Relaxed point defects in PdPtS2 (P42/m)

Each is one defect in a periodic cell, named by the atoms that it adds and removes. Nearby atoms may have rearranged, and its site needn't be the most stable one. Unless it was free, the lattice is the bulk crystal's, which may come from another functional.

One interstitial H atom (HPd16Pt16S32, charge +1), loosely relaxed in r2SCAN+rVV10:
65
Lattice="6.4388 6.4388 -6.5893 6.4388 -6.4388 -6.5893 -6.4388 6.4388 -6.5893" pbc="T T T"
Pd 6.398 6.424 -18.074
Pt 8.095 3.397 -16.457
S 1.939 5.195 -14.974
S 4.455 7.701 -14.967
S 7.682 1.975 -14.662
S 5.173 4.485 -14.677
Pt 3.013 1.548 -13.165
Pt 9.454 1.67 -13.166
H 3.197 3.216 -13.165
Pd 6.419 3.229 -13.164
Pt 3.384 4.881 -13.165
Pt 3.036 8.067 -13.165
Pd -0.011 9.648 -13.164
S 1.225 1.946 -11.651
S 7.68 1.975 -11.666
S -1.283 4.459 -11.667
S 5.17 4.485 -11.652
S 1.252 8.409 -11.662
S -1.289 10.882 -11.661
Pd 6.424 -0.01 -11.521
Pd -0.029 6.445 -11.525
S 1.943 -1.266 -11.361
S 8.398 -1.273 -11.376
S 4.456 1.236 -11.354
S 10.871 1.264 -11.377
S 1.938 5.196 -11.356
S 4.451 7.701 -11.361
Pt 8.1 -3.042 -9.866
Pd 3.2 -0.01 -9.856
Pd 9.635 0.004 -9.88
Pt -1.7 3.038 -9.873
Pt 4.734 3.036 -9.874
Pt 1.665 3.397 -9.874
Pt 8.103 3.394 -9.872
Pd 3.197 6.443 -9.859
Pt -1.712 9.474 -9.862
S 1.963 -1.271 -8.36
S 4.437 1.268 -8.362
S -4.492 5.172 -8.379
S 1.966 5.164 -8.363
S -1.977 7.673 -8.382
S 4.439 7.704 -8.362
Pd -0.002 0.008 -8.224
Pd 6.412 0.006 -8.229
Pd -0.008 6.426 -8.23
Pd 6.403 6.423 -8.228
S 7.666 -4.492 -8.088
S 5.157 -1.981 -8.073
S 1.249 1.988 -8.076
S 7.692 1.969 -8.076
S 5.152 4.444 -8.076
S -1.293 4.465 -8.077
Pd 6.417 -3.237 -6.574
Pt 3.384 -1.675 -6.573
Pt 3.019 1.683 -6.575
Pd -0.031 3.224 -6.576
Pt -3.082 4.792 -6.574
Pt 3.381 4.751 -6.573
S 1.245 1.987 -5.075
S -1.294 4.465 -5.074
Pd -0.006 0.008 -4.895
S 1.96 -1.271 -4.788
S 4.436 1.268 -4.786
Pd 3.202 -0.01 -3.292
Pt -1.708 3.041 -3.279
